Relaxed surfaces of Ca3MoO6 (R-3)

Miller indices refer to the conventional cell with roughly a = 9.5 Å, c = 11.1 Å. A slab's termination, or an adsorbate's site, needn't be the most stable one. Unless it was free, the lattice is the bulk crystal's, which may come from another functional.

A (11-20) slab (18 Ca, 6 Mo and 36 O atoms), relaxed in r2SCAN+rVV10 with the first 23 atoms held:
60
Lattice="6.4897 0 0 -0.3978 9.0273 0 0 0 28.9278" pbc="T T F"
O 2.435 8.036 12.1
O 5.834 3.454 12.169
Ca 3.521 3.695 12.248
O 2.77 1.589 12.718
Ca 0.361 1.448 12.839
O 5.912 6.138 12.751
O 5.072 0.036 13.086
O 1.626 4.65 13.122
Mo 3.245 0 13.704
Mo -0.199 4.514 13.704
O 4.466 4.377 14.286
O 1.02 8.991 14.321
Ca 5.73 7.579 14.568
O 0.18 2.89 14.657
O 3.321 7.438 14.689
Ca 2.571 5.332 15.159
O 0.258 5.574 15.239
O 3.657 0.991 15.307
Ca 1.529 1.656 16.043
Ca 4.762 2.858 16.023
O 2.633 3.523 16.759
O 5.635 7.967 16.827
Ca 3.322 8.209 16.907
O 5.612 7.835 7.478
Ca 3.383 7.972 7.731
O 2.552 5.865 7.934
O 6.103 1.52 8.05
Ca 0.203 5.95 8.2
O 1.477 8.952 8.434
O 4.832 4.633 8.504
Mo -0.326 9.026 8.823
Mo 3.163 4.693 9.256
O 1.294 4.391 9.599
O 4.23 8.821 9.553
Ca 5.954 2.95 9.812
O 3.498 2.979 9.976
O -0.027 7.262 9.954
Ca 2.753 0.778 10.445
O 0.443 0.961 10.531
O 3.46 5.638 10.747
Ca 4.683 7.544 11.338
Ca 1.262 6.235 11.426
O 6.139 1.662 17.4
O 2.515 6.086 17.406
Ca 0.15 5.938 17.497
O 4.906 4.473 17.711
O 1.827 0.156 17.808
Mo 0.004 0.038 18.353
Mo 3.085 4.456 18.396
O 4.25 8.97 18.887
O 1.245 4.459 19.11
Ca 5.905 3.032 19.203
O -0.042 7.397 19.334
O 3.544 2.936 19.375
O 3.647 5.616 19.805
Ca 2.692 0.845 19.871
O 0.374 1.057 19.895
Ca 1.628 6.391 20.41
Ca 4.547 7.521 20.575
O 2.601 8.127 21.184

A (21-34) slab (36 Ca, 12 Mo and 72 O atoms), relaxed in r2SCAN+rVV10:
120
Lattice="6.4897 0 0 0.3978 20.7061 0 0 0 26.1162" pbc="T T F"
O 4.426 10.247 7.617
O 5.778 12.392 7.599
O 1.658 20.37 7.586
Ca 4.52 2.873 7.704
Ca 0.309 6.546 7.702
O 2.379 6.86 7.88
Ca 3.432 12.369 7.889
O 2.485 2.064 7.985
O 6.638 8.882 7.991
O 6.377 16.725 8.022
O 4.6 0.694 8.053
O 6.22 4.37 8.067
Ca 2.562 8.996 8.143
Mo 6.129 10.687 8.197
O 1.504 11.118 8.178
O 3.537 14.578 8.156
Ca 5.995 14.66 8.313
Ca 1.575 17.993 8.326
Mo 2.776 0.213 8.387
O 3.729 19.176 8.568
Ca 6.301 0.334 9.462
Ca 4.941 17.499 9.468
O 4.129 4.021 9.652
O 5.559 6.353 9.663
O 1.251 14.175 9.726
Ca 3.206 6.181 9.788
O 2.716 16.621 9.791
Mo 5.981 4.481 9.935
O 5.939 10.726 9.985
Mo 3.083 14.793 9.952
O 2.198 0.495 10.087
O 6.396 2.61 10.13
O 3.471 12.784 10.105
O 6.813 18.839 10.118
Ca 2.231 2.847 10.162
O 3.321 8.538 10.222
O 1.308 4.945 10.325
O 4.902 15.171 10.346
Ca 5.674 8.429 10.463
Ca 1.383 12.016 10.546
O 5.471 0.114 11.626
Ca 4.531 11.516 11.638
O 4.558 18.466 11.622
Ca 6.696 14.891 11.727
O 5.663 4.603 11.849
O 1.001 8.097 11.766
O 2.419 10.522 11.882
O 2.594 14.934 11.861
Mo 6.365 18.964 11.955
Ca 3.607 20.579 12.021
Mo 2.834 8.64 12.09
Ca 2.629 17.28 12.107
O 3.141 2.262 12.194
O 3.242 6.778 12.238
Ca 5.524 2.317 12.31
O 6.473 12.625 12.271
O 6.786 17.13 12.288
O 4.669 9.163 12.411
O 1.688 19.401 12.431
Ca 1.109 5.799 12.507
Ca 4.386 5.325 13.61
O 0.826 1.961 13.705
O 4.205 12.429 13.685
Ca 6.461 8.807 13.806
O 5.597 14.7 13.829
O 5.91 19.205 13.845
O 2.253 4.346 13.879
O 2.354 8.862 13.922
Mo 2.661 2.484 14.026
Ca 3.264 14.55 14.009
Ca 2.286 11.251 14.095
O 3.076 0.602 14.234
Mo 6.018 12.866 14.161
O 6.322 6.521 14.267
O 3.299 16.896 14.255
O 4.494 3.027 14.351
Ca 5.687 16.939 14.389
O 6.514 11.01 14.49
O 1.335 13.364 14.494
Ca 1.362 20.314 14.478
Ca 4.51 19.814 15.57
Ca 6.311 2.695 15.653
O 4.187 6.179 15.791
O 0.991 16.659 15.771
O 2.174 2.586 15.894
Ca 3.264 8.277 15.954
O 5.589 8.514 15.986
O 3.297 10.629 16.03
O 5.57 12.991 15.999
O 2.422 19.046 16.012
O 6.046 0.398 16.132
Mo 6.004 6.643 16.181
Mo 2.81 17.037 16.164
Ca 2.289 4.943 16.328
O 3.177 15.21 16.325
O 4.642 17.655 16.391
O 6.426 4.771 16.453
O 1.366 7.103 16.464
Ca 0.952 14.332 16.648
Ca 5.684 10.79 16.654
O 2.164 12.654 17.548
Mo 2.719 10.911 17.729
Ca 4.318 13.837 17.79
Ca 6.388 17.17 17.804
O 3.991 0.006 17.938
Mo 5.856 0.437 17.919
Ca 2.933 2.128 17.974
O 5.765 6.754 18.05
O 2.356 17.252 17.96
O 5.347 2.242 18.126
O 3.01 9.06 18.131
O 0.896 10.43 18.064
O 6.006 15.105 18.094
O 3.116 4.264 18.236
Ca 2.461 19.461 18.228
Ca 5.186 4.578 18.414
Ca 0.975 8.251 18.412
O 1.069 0.877 18.499
O 4.235 11.46 18.53
O 6.605 19.438 18.517

A (12-32) slab (24 Ca, 8 Mo and 48 O atoms), relaxed in r2SCAN+rVV10:
80
Lattice="9.036 0 0 -0.2857 11.3511 0 0 0 26.6709" pbc="T T F"
O 4.014 2.7 7.493
Ca 3.522 0.583 8.008
O 2.714 9.683 8.341
O 8.319 2.259 8.572
Ca 6.987 3.895 8.575
O 4.962 4.961 8.762
O 4.925 10.755 8.944
O 2.277 4.359 8.989
Mo 3.922 3.497 9.101
Ca 7.027 0.728 9.374
Ca 1.297 6.223 9.517
O 5.482 8.202 9.495
Mo 3.987 9.249 9.534
O 5.552 2.497 9.645
O 2.841 1.79 9.698
Ca 0.796 2.912 9.965
O 8.372 4.973 10.02
O 2.971 7.62 9.981
O 8.194 10.518 10.271
Ca 7.512 8.383 10.601
Ca 4.698 6.226 10.694
O 3.959 4.065 11.118
O 3.631 9.908 11.212
O 0.257 7.064 11.311
Ca 2.476 0.394 11.381
O 0.441 1.361 11.635
O 6.827 0.708 11.728
O 6.727 6.512 11.692
Ca 5.467 2.571 11.902
Mo 8.278 5.383 11.904
Ca 2.051 8.261 12.036
Mo 8.182 11.138 12.035
O 0.87 4.468 12.186
O 7.313 3.877 12.432
O 0.811 10.196 12.358
O 7.135 9.544 12.501
O 3.655 6.717 12.774
O 3.884 1.063 12.928
Ca 5.137 10.677 12.914
Ca 2.989 4.46 13.11
Ca 0.101 2.583 13.561
O 8.242 5.98 13.742
Ca 6.703 7.718 13.756
O 8.471 0.327 13.897
O 4.813 3.166 14.239
O 4.705 8.85 14.169
O 1.993 8.199 14.313
O 2.219 2.576 14.485
Mo 3.658 7.256 14.636
Ca 0.753 10.133 14.635
Mo 3.848 1.66 14.766
Ca 6.658 4.473 14.769
O 5.299 6.335 14.943
O 5.399 0.532 14.979
O 2.648 5.683 15.036
Ca 0.613 6.649 15.29
O 2.547 11.331 15.36
O 8.209 8.486 15.459
O 8.167 2.979 15.553
Ca 7.428 0.817 15.977
Ca 4.328 10.012 16.07
O 3.646 7.877 16.4
O 3.754 2.07 16.651
Ca 2.293 4.131 16.706
O -0.167 10.775 16.69
O 6.574 4.546 17.026
O 0.249 5.253 16.973
Mo 7.853 9.145 17.137
Ca 1.793 0.821 17.154
O 6.358 10.192 17.175
Ca 5.099 6.315 17.296
Mo 8.204 3.546 17.57
O 0.812 2.685 17.682
O 6.915 7.639 17.726
O 7.163 2.082 17.909
Ca 5.139 3.149 18.096
O 3.806 4.784 18.099
O 0.09 8.712 18.33
Ca 8.603 6.461 18.663
O 8.111 4.344 19.178

A (01-12) slab (18 Ca, 6 Mo and 36 O atoms), relaxed in r2SCAN+rVV10:
60
Lattice="6.4897 0 0 0 9.3173 0 0 0 27.3591" pbc="T T F"
O 3.381 3.633 7.616
O 6.383 8.288 7.576
Ca 4.578 7.008 7.79
Ca 5.681 3.672 7.885
O 5.597 1.534 8.066
O 2.513 6.223 8.167
Ca 3.376 1.507 8.541
Mo 6.161 0.017 9.024
O 4.206 8.751 9.007
O 1.015 4.016 9.097
Mo 2.796 4.655 9.099
O 4.778 5.261 9.14
O 1.444 0.611 9.255
Ca 2.345 7.867 10
O 3.263 3.07 10.187
O 0.052 7.8 10.199
Ca 6.46 5.553 10.644
O 5.696 0.975 10.731
O 2.407 5.632 10.724
Ca 1.115 2.298 10.877
Ca 4.379 2.331 12.032
O 6.269 3.72 12.046
O 3.112 8.336 12.083
Ca 5.531 8.494 12.171
O 5.439 6.206 12.633
O 2.245 1.612 12.7
Ca 3.129 6.114 12.853
O 4.07 4.081 13.554
O 0.822 8.714 13.633
Mo 2.648 0 13.68
O 4.475 0.604 13.726
Mo 5.893 4.659 13.68
O 1.227 5.237 13.805
Ca 2.168 3.203 14.506
O 6.347 3.111 14.726
O 3.052 7.705 14.659
Ca 6.255 0.823 15.188
O 2.184 0.981 15.276
O 5.517 5.598 15.314
Ca 0.917 6.987 15.327
Ca 4.182 7.019 16.482
O 2.89 3.685 16.636
O 6.09 8.343 16.628
Ca 5.326 3.764 16.715
O 5.244 1.517 17.161
O 2.033 6.247 17.173
Ca 2.951 1.45 17.36
O 3.853 8.707 18.104
O 0.518 4.056 18.219
Mo 2.501 4.662 18.261
O 4.282 5.301 18.262
Mo 5.625 9.3 18.336
O 1.09 0.567 18.352
Ca 1.921 7.81 18.818
O 2.784 3.094 19.192
O 6.189 7.783 19.293
Ca 6.105 5.645 19.474
Ca 0.719 2.31 19.569
O 1.915 5.684 19.743
O 5.403 1.03 19.783

A (12-32) slab (24 Ca, 8 Mo and 48 O atoms), relaxed in r2SCAN+rVV10:
80
Lattice="9.036 0 0 -0.2857 11.3511 0 0 0 25.3845" pbc="T T F"
Ca 0.654 6.3 7.694
O 0.109 4.319 7.936
O 8.06 9.798 7.893
Ca 7.116 0.197 8.007
O 5.027 1.086 8.076
O 5.115 6.789 8.063
O 2.47 0.727 8.474
Ca 1.371 2.734 8.663
O 2.583 6.412 8.67
Ca 6.689 8.318 8.716
O 2.772 9.64 8.981
Mo 3.721 11.213 8.993
O 5.685 4.467 9.066
Mo 4.241 5.627 9.084
O 5.346 10.144 9.087
Ca 0.6 10.529 9.221
O 3.207 3.963 9.317
O 8.602 1.159 9.428
O 8.384 6.829 9.442
Ca 7.839 4.5 9.708
Ca 4.927 2.636 10.073
Ca 2.564 7.948 10.513
O 4.214 0.443 10.692
O 0.586 3.218 10.814
O 4.187 6.196 10.797
O 0.492 8.889 10.835
O 6.997 2.654 11.018
O 6.835 8.337 11.041
Mo 8.648 1.647 11.293
Mo 8.462 7.333 11.285
Ca 2.326 4.52 11.428
Ca 5.557 10.193 11.415
O 1.188 0.637 11.529
O 1.094 6.444 11.62
O 7.445 5.797 11.723
O 7.671 0.076 11.885
O 3.966 3.065 12.237
O 3.882 8.747 12.234
Ca 5.518 7.051 12.448
Ca 3.196 0.863 12.685
Ca 0.18 10.126 12.7
Ca 6.893 3.937 12.937
O 8.446 7.923 13.147
O 8.529 2.241 13.15
O 4.74 10.913 13.499
O 4.967 5.192 13.662
O 2.282 4.544 13.765
O 2.187 10.351 13.855
Ca 6.854 0.795 13.969
Ca 1.049 6.468 13.957
Mo 3.95 3.655 14.1
Mo 3.763 9.341 14.092
O 5.576 2.651 14.343
O 5.414 8.334 14.366
O 2.883 2.1 14.55
O 8.224 4.792 14.587
O 2.789 7.771 14.571
O 8.198 10.546 14.693
Ca 0.811 3.04 14.871
Ca 7.484 8.353 15.311
Ca 4.573 6.488 15.677
O 4.027 4.16 15.942
O 3.809 9.83 15.957
O 0.168 7.025 16.068
Ca 2.776 0.459 16.164
O 7.065 0.844 16.298
Mo 8.17 5.361 16.3
O 6.726 6.522 16.319
O 0.603 1.348 16.404
Mo 8.405 11.126 16.391
Ca 5.722 2.67 16.669
O 0.792 4.576 16.714
Ca 2.004 8.254 16.722
O 0.905 10.262 16.911
O 7.297 4.2 17.322
O 7.384 9.903 17.309
O 3.267 6.67 17.449
Ca 5.296 10.792 17.378
O 4.351 1.19 17.491
Ca 2.721 4.688 17.69

A (11-20) slab (18 Ca, 6 Mo and 36 O atoms), relaxed in r2SCAN+rVV10:
60
Lattice="6.4897 0 0 -0.3978 9.0273 0 0 0 28.9766" pbc="T T F"
Ca 1.46 1.745 7.785
O 2.602 3.41 8.327
O 5.635 7.975 8.321
O 2.441 6.023 8.727
Ca 3.385 7.905 8.678
O 6.131 1.594 8.865
Ca 0.217 6.011 9.01
O 1.925 0.132 9.137
O 4.824 4.788 9.281
Mo 3.055 4.487 9.744
Mo 6.069 9.026 9.846
O 1.185 4.517 10.452
O 4.294 8.86 10.477
Ca 5.896 3.131 10.625
O 3.551 2.945 10.813
O 0.067 7.448 10.782
Ca 2.792 0.855 11.298
O 0.501 1.097 11.309
O 3.411 5.541 11.434
Ca 1.349 6.14 12.185
Ca 4.558 7.317 12.208
O 5.846 3.476 12.929
O 2.437 8.055 12.879
Ca 3.522 3.735 13
O 2.779 1.601 13.51
Ca 0.355 1.457 13.601
O 5.937 6.155 13.556
O 5.078 0.031 13.875
O 1.628 4.636 13.933
Mo 3.245 0 14.488
Mo -0.199 4.514 14.488
O 4.464 4.391 15.043
O 1.014 8.997 15.102
O 0.155 2.872 15.42
Ca 5.737 7.571 15.376
O 3.313 7.426 15.466
Ca 2.57 5.292 15.977
O 0.246 5.552 16.047
O 3.655 0.972 16.098
Ca 1.534 1.711 16.769
Ca 4.743 2.887 16.791
O 2.681 3.486 17.542
O 5.591 7.93 17.668
Ca 3.3 8.172 17.678
O 6.025 1.579 18.195
O 2.54 6.082 18.163
Ca 0.196 5.896 18.352
O 1.797 0.167 18.5
O 4.907 4.51 18.524
Mo 0.023 0.002 19.131
Mo 3.037 4.54 19.233
O 1.268 4.24 19.695
O 4.167 8.895 19.839
Ca 5.875 3.016 19.967
O -0.039 7.433 20.112
Ca 2.707 1.122 20.299
O 3.651 3.005 20.25
O 0.457 1.052 20.655
O 3.49 5.617 20.65
Ca 4.632 7.283 21.192

A (10-11) slab (24 Ca, 8 Mo and 48 O atoms), relaxed in r2SCAN+rVV10 with the first 34 atoms held:
80
Lattice="9.036 0 0 0 9.3173 0 0 0 27.9867" pbc="T T F"
Ca 0.124 1.455 11.914
O 7.35 3.055 11.896
O 0.894 3.673 11.948
Ca 4.642 6.114 11.914
O 2.832 7.714 11.896
O 5.412 8.332 11.948
Mo 3.804 0 12.352
Mo 8.322 4.659 12.352
O 2.195 0.985 12.756
O 4.775 1.603 12.808
Ca 2.965 3.203 12.79
O 6.713 5.644 12.756
O 0.257 6.262 12.808
Ca 7.483 7.862 12.79
O 8.123 0.582 13.764
O 3.605 5.241 13.764
Ca 6.592 2.32 13.993
Ca 2.074 6.978 13.993
O 8.277 4.041 14.179
O 3.759 8.7 14.179
O 2.622 3.124 15.091
O 7.14 7.782 15.091
Ca 2.23 0.864 15.169
Ca 6.748 5.523 15.169
O 5.3 3.706 15.287
O 0.782 8.364 15.287
Mo 8.179 0 15.594
Mo 3.661 4.659 15.594
O 6.54 0.953 15.9
O 2.022 5.612 15.9
Ca 0.573 3.794 16.019
Ca 5.091 8.453 16.019
O 0.182 1.535 16.097
O 4.7 6.194 16.097
Ca 1.565 6.885 7.474
O 0.002 5.347 7.783
O 3.153 8.333 8.03
O 0.35 8.848 7.966
O 5.392 3.83 8.544
Ca 7.056 5.558 8.616
Ca 2.27 0.862 8.682
O 2.825 3.141 8.661
O 7.176 7.769 8.894
O 6.644 0.931 9.123
Mo 8.163 9.271 9.223
Ca 0.696 3.885 9.257
Mo 3.913 4.477 9.338
O 2.367 5.592 9.336
Ca 4.928 8.352 9.275
O 0.2 1.567 9.606
O 4.884 6.102 9.6
O 3.773 0.652 10.538
O 8.287 5.266 10.561
Ca 5.616 2.189 10.66
Ca 1.059 6.845 10.751
O 8.664 8.678 10.924
O 4.145 3.953 11.051
O 8.224 5.484 16.848
O 3.669 0.677 16.913
Ca 5.305 2.426 17.182
Ca 0.9 7.173 17.329
O 3.606 3.977 17.376
O 8.206 8.72 17.419
O 5.056 8.307 18.379
Ca 8.61 1.539 18.471
O 6.95 3.347 18.471
O 0.466 3.731 18.585
Mo 8.031 4.969 18.564
Mo 3.406 9.284 18.603
Ca 4.35 5.833 18.715
O 2.644 7.623 18.738
O 1.773 0.828 18.759
O 6.55 5.82 19.207
Ca 2.594 3.04 19.319
O 9.03 6.248 19.333
Ca 7.096 8.151 19.379
O 4.166 1.164 19.732
O 7.267 0.879 20.043
O 4.25 4.086 20.111
Ca 5.858 2.558 20.429

A (11-20) slab (30 Ca, 10 Mo and 60 O atoms), relaxed in r2SCAN+rVV10 with the first 40 atoms held:
100
Lattice="6.4897 0 0 -0.3978 9.0273 0 0 0 38.2451" pbc="T T F"
Ca 5.73 7.579 14.568
O 0.18 2.89 14.657
O 3.321 7.438 14.689
Ca 2.571 5.332 15.159
O 0.258 5.574 15.239
O 3.657 0.991 15.307
Ca 1.529 1.656 16.043
Ca 4.762 2.858 16.023
O 2.633 3.523 16.759
O 5.635 7.967 16.827
Ca 3.322 8.209 16.907
O 6.111 1.624 17.409
O 2.572 6.103 17.377
Ca 0.163 5.961 17.498
O 4.873 4.55 17.745
O 1.825 0.137 17.78
Mo 0 0 18.362
Mo 3.046 4.514 18.362
O 4.267 8.891 18.944
O 1.219 4.478 18.98
Ca 5.929 3.066 19.227
O 3.52 2.924 19.348
O -0.019 7.403 19.315
Ca 2.77 0.818 19.818
O 0.457 1.06 19.897
O 3.458 5.504 19.966
Ca 1.33 6.17 20.701
Ca 4.563 7.371 20.682
O 2.435 8.036 21.418
O 5.834 3.454 21.486
Ca 3.521 3.695 21.566
O 2.77 1.589 22.036
O 5.912 6.138 22.068
Ca 0.361 1.448 22.157
O 5.072 0.036 22.403
O 1.626 4.65 22.439
Mo 3.245 0 23.021
Mo -0.199 4.514 23.021
O 4.466 4.377 23.603
O 1.02 8.991 23.639
O 5.633 7.816 7.48
Ca 3.402 7.946 7.732
O 6.116 1.51 8.038
O 2.573 5.853 7.967
Ca 0.23 5.941 8.223
O 1.494 8.945 8.417
O 4.852 4.643 8.539
Mo -0.307 9.018 8.811
Mo 3.183 4.687 9.3
O 4.25 8.809 9.548
O 1.312 4.391 9.632
Ca 5.964 2.95 9.8
O 3.517 2.968 9.989
O 0.004 7.269 9.97
Ca 2.775 0.772 10.424
O 0.463 0.961 10.514
O 3.479 5.629 10.791
Ca 4.709 7.555 11.348
Ca 1.279 6.23 11.447
O 5.842 3.471 12.133
O 2.487 8.038 12.106
Ca 3.534 3.63 12.323
O 2.774 1.573 12.675
Ca 0.394 1.457 12.78
O 5.903 6.144 12.781
O 5.095 0.082 13.123
O 1.629 4.636 13.121
Mo -0.195 4.505 13.7
Mo 2.854 9.019 13.7
O 4.464 4.357 14.287
O 1.028 8.997 14.302
Ca 5.726 7.578 23.891
O 0.189 2.888 23.968
O 3.316 7.434 24.005
Ca 2.562 5.33 24.507
O 3.661 0.982 24.627
O 0.247 5.569 24.56
Ca 1.554 1.67 25.342
Ca 4.766 2.852 25.314
O 2.642 3.526 26.111
O 5.633 7.968 26.155
Ca 3.3 8.171 26.239
O 6.153 1.675 26.707
O 2.499 6.085 26.732
Ca 0.145 5.939 26.829
O 4.909 4.469 27.032
O 1.829 0.167 27.118
Mo 0.004 0.053 27.658
Mo 3.096 4.457 27.739
O 4.249 8.985 28.195
Ca 5.917 3.036 28.522
O 1.256 4.464 28.451
O 3.557 2.953 28.732
O -0.036 7.412 28.651
O 3.661 5.645 29.116
Ca 2.691 0.857 29.184
O 0.372 1.061 29.21
Ca 1.636 6.413 29.726
Ca 4.56 7.554 29.897
O 2.609 8.148 30.502

A (21-34) slab (54 Ca, 18 Mo and 108 O atoms), relaxed in r2SCAN+rVV10 with the first 60 atoms held:
180
Lattice="6.4897 0 0 0.3978 20.7061 0 0 0 32.2094" pbc="T T F"
Ca 4.364 5.309 13.603
Ca 6.453 8.789 13.722
O 4.267 12.371 13.697
O 0.821 1.942 13.772
O 5.635 14.678 13.789
O 2.236 4.357 13.881
O 2.373 8.836 13.903
O 5.912 19.145 13.92
Ca 3.322 14.501 13.972
Mo 2.648 2.482 14.074
Mo 6.092 12.835 14.074
O 6.272 6.525 14.228
Ca 2.372 11.168 14.176
O 3.321 16.833 14.245
O 3.061 0.607 14.266
O 4.476 3.022 14.375
O 6.549 10.991 14.358
Ca 5.73 16.881 14.425
O 1.427 13.299 14.45
Ca 1.33 20.361 14.544
Ca 4.563 19.854 15.634
O 4.068 6.21 15.728
Ca 6.254 2.629 15.753
O 5.436 8.518 15.82
O 1.02 16.487 15.803
O 2.174 2.676 15.934
O 2.435 18.902 15.912
Ca 3.123 8.341 16.003
O 5.713 12.985 15.951
Mo 5.893 6.674 16.105
Mo 2.847 17.027 16.105
Ca 2.173 5.008 16.207
O 6.073 0.364 16.259
O 3.123 10.673 16.276
O 3.26 15.153 16.297
O 6.35 4.831 16.39
O 4.674 17.568 16.406
O 1.229 7.139 16.481
Ca 5.532 10.72 16.456
Ca 1.131 14.2 16.575
Ca 4.364 13.694 17.665
O 3.869 0.05 17.759
O 0.821 10.327 17.834
Ca 6.453 17.174 17.785
O 5.237 2.358 17.851
O 2.236 12.742 17.943
Ca 2.924 2.18 18.034
O 5.514 6.824 17.982
O 2.373 17.221 17.965
Mo 5.694 0.514 18.136
Mo 2.648 10.867 18.136
Ca 2.372 19.554 18.238
O 2.924 4.513 18.307
O 3.061 8.992 18.328
O 6.272 14.91 18.29
O 4.476 11.407 18.437
O 6.549 19.376 18.421
O 1.03 0.978 18.513
Ca 5.333 4.56 18.487
Ca 0.932 8.04 18.606
O 4.435 10.24 7.595
O 5.786 12.387 7.58
O 1.635 20.366 7.638
Ca 4.509 2.852 7.707
Ca 0.315 6.514 7.703
O 2.385 6.841 7.855
Ca 3.44 12.365 7.869
O 2.475 2.05 8.003
O 6.639 8.867 7.986
O 6.373 16.737 8.04
O 4.593 0.688 8.109
O 6.221 4.336 8.073
Ca 2.564 8.981 8.105
O 1.512 11.105 8.146
O 3.547 14.575 8.139
Mo 6.136 10.681 8.175
Ca 5.997 14.668 8.293
Mo 2.764 0.208 8.426
Ca 1.567 18.006 8.354
O 3.719 19.169 8.582
Ca 6.291 0.323 9.521
Ca 4.947 17.511 9.496
O 4.127 4.006 9.651
O 5.555 6.333 9.655
O 1.264 14.172 9.695
Ca 3.207 6.169 9.77
O 2.719 16.62 9.794
Mo 5.976 4.457 9.94
Mo 3.09 14.794 9.933
O 5.948 10.726 9.962
O 2.196 0.489 10.127
O 3.481 12.775 10.084
O 6.398 2.597 10.168
Ca 2.235 2.841 10.193
O 3.315 8.536 10.188
O 6.813 18.834 10.175
O 1.306 4.939 10.315
O 4.91 15.172 10.325
Ca 5.677 8.421 10.412
Ca 1.402 12.007 10.522
Ca 4.527 11.502 11.611
O 5.469 0.108 11.704
O 1.004 8.092 11.726
Ca 6.712 14.916 11.685
O 4.552 18.468 11.662
O 2.608 14.922 11.843
O 5.661 4.597 11.851
O 2.42 10.517 11.886
Mo 6.361 18.959 12.023
Mo 2.838 8.633 12.055
Ca 2.628 17.28 12.109
Ca 3.593 20.583 12.072
O 3.127 2.273 12.228
O 3.24 6.773 12.205
O 6.477 12.659 12.199
O 6.795 17.119 12.318
Ca 5.523 2.319 12.364
O 4.672 9.166 12.353
Ca 1.103 5.789 12.483
O 1.679 19.4 12.488
Ca 4.193 7.56 19.726
O 4.015 14.655 19.721
Ca 6.263 11.029 19.845
O 0.624 4.183 19.856
O 5.389 16.936 19.892
O 5.309 0.69 20.01
O 2.056 6.576 20.004
O 2.169 11.075 19.982
Ca 2.101 13.471 20.137
Ca 3.066 16.775 20.1
Mo 2.458 4.716 20.154
Mo 5.823 15.096 20.186
O 2.877 2.832 20.324
O 6.125 8.752 20.359
O 3.086 19.133 20.367
O 4.292 5.257 20.484
O 6.317 13.24 20.506
O 1.142 15.587 20.547
Ca 5.472 19.139 20.525
Ca 0.769 1.847 20.599
Ca 3.895 1.342 21.688
Ca 6.109 4.928 21.797
O 3.99 8.41 21.895
O 0.784 18.883 21.884
O 1.982 4.813 22.022
Ca 3.061 10.508 22.017
O 5.388 10.752 22.041
O 5.371 15.22 22.035
O 1.815 0.574 22.125
O 3.1 12.86 22.083
O 5.838 2.622 22.247
Mo 5.81 8.892 22.269
Mo 2.604 19.261 22.276
Ca 2.089 7.18 22.439
O 2.975 17.435 22.416
O 4.43 19.882 22.514
O 6.231 7.015 22.555
O 1.17 9.342 22.558
Ca 5.495 13.026 22.689
Ca 0.747 16.543 22.714
O 1.975 14.886 23.627
Mo 2.532 13.141 23.783
Ca 4.127 16.048 23.855
Ca 6.187 19.387 23.917
Mo 5.65 2.667 24.034
O 3.784 2.244 24.063
Ca 2.732 4.368 24.105
O 5.565 9.013 24.137
O 0.703 12.661 24.101
O 2.147 19.48 24.07
O 5.147 4.482 24.223
O 2.821 11.298 24.207
O 5.811 17.318 24.169
Ca 1.856 0.984 24.34
O 2.911 6.508 24.354
Ca 4.982 6.835 24.506
Ca 0.787 10.496 24.502
O 6 0.962 24.63
O 0.862 3.109 24.615
O 4.059 13.688 24.571
